Relaxed crystal structures

Ba11W4O23 (P1), relaxed in HSE06:
{"group": "P1", "cell": {"a": 12.073, "b": 12.243, "c": 12.361, "alpha": 60.59, "beta": 60.15, "gamma": 60.92}, "sites": [["Ba", "1a", 0, 0, 0], ["Ba", "1a", 0.0087, 0.9208, 0.5603], ["Ba", "1a", 0.0093, 0.54, 0.5665], ["Ba", "1a", 0.0731, 0.1542, 0.1968], ["Ba", "1a", 0.0884, 0.5977, 0.1902], ["Ba", "1a", 0.0951, 0.1601, 0.6112], ["Ba", "1a", 0.2249, 0.768, 0.7841], ["Ba", "1a", 0.2233, 0.7864, 0.2519], ["Ba", "1a", 0.2188, 0.225, 0.8221], ["Ba", "1a", 0.3399, 0.1954, 0.2483], ["Ba", "1a", 0.379, 0.522, 0.5849], ["Ba", "1a", 0.4908, 0.5124, 1.0035], ["Ba", "1a", 0.4845, 0.9499, 0.5606], ["Ba", "1a", 0.4965, 0.9595, 0.0364], ["Ba", "1a", 0.6199, 0.1493, 0.6276], ["Ba", "1a", 0.6546, 0.5615, 0.2065], ["Ba", "1a", 0.7219, 0.2132, 0.2373], ["Ba", "1a", 0.657, 0.5707, 0.6197], ["Ba", "1a", 0.7112, 0.213, 0.8494], ["Ba", "1a", 0.7127, 0.7419, 0.8113], ["Ba", "1a", 0.7219, 0.8144, 0.2466], ["Ba", "1a", 1.0019, 0.5294, 0.9631], ["W", "1a", 0.3558, 0.3667, 0.9158], ["W", "1a", 0.3562, 0.8701, 0.9079], ["W", "1a", 0.3653, 0.3676, 0.4038], ["W", "1a", 0.3648, 0.8557, 0.4088], ["W", "1a", 0.8502, 0.876, 0.4076], ["W", "1a", 0.8603, 0.8722, 0.9014], ["W", "1a", 0.8601, 0.3718, 0.9025], ["W", "1a", 0.8787, 0.3676, 0.4038], ["O", "1a", 0.2561, 0.5205, 0.3245], ["O", "1a", 0.2435, -0.0182, 0.019], ["O", "1a", 0.2515, 0.5294, 0.8193], ["O", "1a", 0.3259, 0.213, 0.4755], ["O", "1a", 0.288, 0.433, 0.0575], ["O", "1a", 0.2343, -0.0519, 0.5334], ["O", "1a", 0.234, 0.7675, 1.0134], ["O", "1a", 0.2468, 0.7589, 0.4673], ["O", "1a", 0.25, -0.0146, 0.7923], ["O", "1a", 0.2052, 0.3043, -0.0019], ["O", "1a", 0.0026, 0.4468, 0.8117], ["O", "1a", 0.2886, -0.0153, 0.2717], ["O", "1a", 0.5117, 0.3752, 0.4076], ["O", "1a", 0.2611, 0.3952, 0.5691], ["O", "1a", 0.4426, 0.724, 0.5446], ["O", "1a", 0.4597, 0.7551, 0.0246], ["O", "1a", 0.502, 0.4375, 0.828], ["O", "1a", 0.4752, -0.0244, 0.803], ["O", "1a", 0.4232, 0.2957, 0.7757], ["O", "1a", 0.4616, 0.2037, 0.0067], ["O", "1a", 0.4705, 0.3282, 0.2453], ["O", "1a", 0.4665, 0.7581, 0.799], ["O", "1a", 0.4785, -0.0433, 0.3467], ["O", "1a", 0.5007, 0.7599, 0.2878], ["O", "1a", 0.8317, 0.3163, 0.315], ["O", "1a", 0.7015, 0.0172, 0.4739], ["O", "1a", 0.7262, 0.7838, 0.4754], ["O", "1a", 0.7376, 0.3381, 0.5567], ["O", "1a", 0.7333, -0.0217, 0.0118], ["O", "1a", 0.7545, 0.7538, 0.0031], ["O", "1a", 0.7583, -0.0242, 0.781], ["O", "1a", 0.7167, 0.2995, 0.9955], ["O", "1a", 0.7621, 0.485, 1.0107], ["O", "1a", 0.7727, 0.5113, 0.7762], ["O", "1a", 0.8522, 0.5346, 0.277], ["O", "1a", 0.8172, 0.97, 0.2432], ["O", "1a", 0.8883, 0.7832, 0.5695], ["O", "1a", 0.9388, 0.428, 0.474], ["O", "1a", 0.9657, 0.7741, 0.0164], ["O", "1a", 0.9633, -0.0068, 0.7974], ["O", "1a", 0.9862, 0.762, 0.7948], ["O", "1a", 0.9783, 0.9629, 0.3432], ["O", "1a", 0.9937, 0.7398, 0.3361], ["O", "1a", 0.9504, 0.2352, 1.0275], ["O", "1a", 1.0394, 0.2312, 0.3871], ["O", "1a", 0.9548, 0.2584, 0.798]]}

BaPd(SeO3)2 (C2/c), relaxed in HSE06:
{"group": "C2/c", "cell": {"a": 8.468, "b": 5.214, "c": 15.952, "beta": 92.46}, "sites": [["Ba", "4e", 0, 0.0406, 0.25], ["Pd", "4a", 0, 0, 0], ["Se", "8f", 0.1361, 0.4952, 0.0923], ["O", "8f", 0.0405, 0.2173, 0.6023], ["O", "8f", 0.0253, 0.2944, 0.4198], ["O", "8f", 0.1881, 0.4439, 0.1927]]}

Ba5(PO4)3Cl (P63/m), relaxed in HSE06:
{"group": "P6_3/m", "cell": {"a": 10.341, "c": 7.644}, "sites": [["Ba", "4f", "1/3", "2/3", 0.0007], ["Ba", "6h", 0.011, 0.2595, 0.25], ["P", "6h", 0.4068, 0.3709, 0.25], ["O", "6h", 0.1348, 0.6586, 0.25], ["O", "6h", 0.5376, 0.1173, 0.25], ["O", "12i", 0.0867, 0.3571, 0.5863], ["Cl", "2b", 0, 0, 0]]}

BaW2O6 (C2/m), relaxed in HSEsol:
{"group": "C2/m", "cell": {"a": 5.046, "b": 8.8, "c": 5.987, "beta": 95.04}, "sites": [["Ba", "2a", 0, 0, 0], ["W", "4h", 0, 0.3558, 0.5], ["O", "4i", 0.3797, 0, 0.7178], ["O", "8j", 0.1862, 0.1872, 0.3236]]}

BaW2O6 (Cmcm), relaxed in HSEsol:
{"group": "Cmcm", "cell": {"a": 5.803, "b": 11.094, "c": 7.635}, "sites": [["Ba", "4c", 0, 0.0845, 0.25], ["W", "8f", 0, 0.3604, 0.0019], ["O", "4c", 0, 0.3577, 0.25], ["O", "4c", 0, 0.637, 0.25], ["O", "8d", 0.25, 0.25, 0], ["O", "8e", 0.2821, 0, 0]]}

BaSO4 (Pnma), relaxed in HSE06:
{"group": "Pnma", "cell": {"a": 8.913, "b": 5.507, "c": 7.199}, "sites": [["Ba", "4c", 0.1855, 0.25, 0.1567], ["S", "4c", 0.062, 0.25, 0.6897], ["O", "4c", 0.1816, 0.25, 0.5486], ["O", "4c", 0.4122, 0.25, 0.8925], ["O", "8d", 0.08, 0.0319, 0.8094]]}
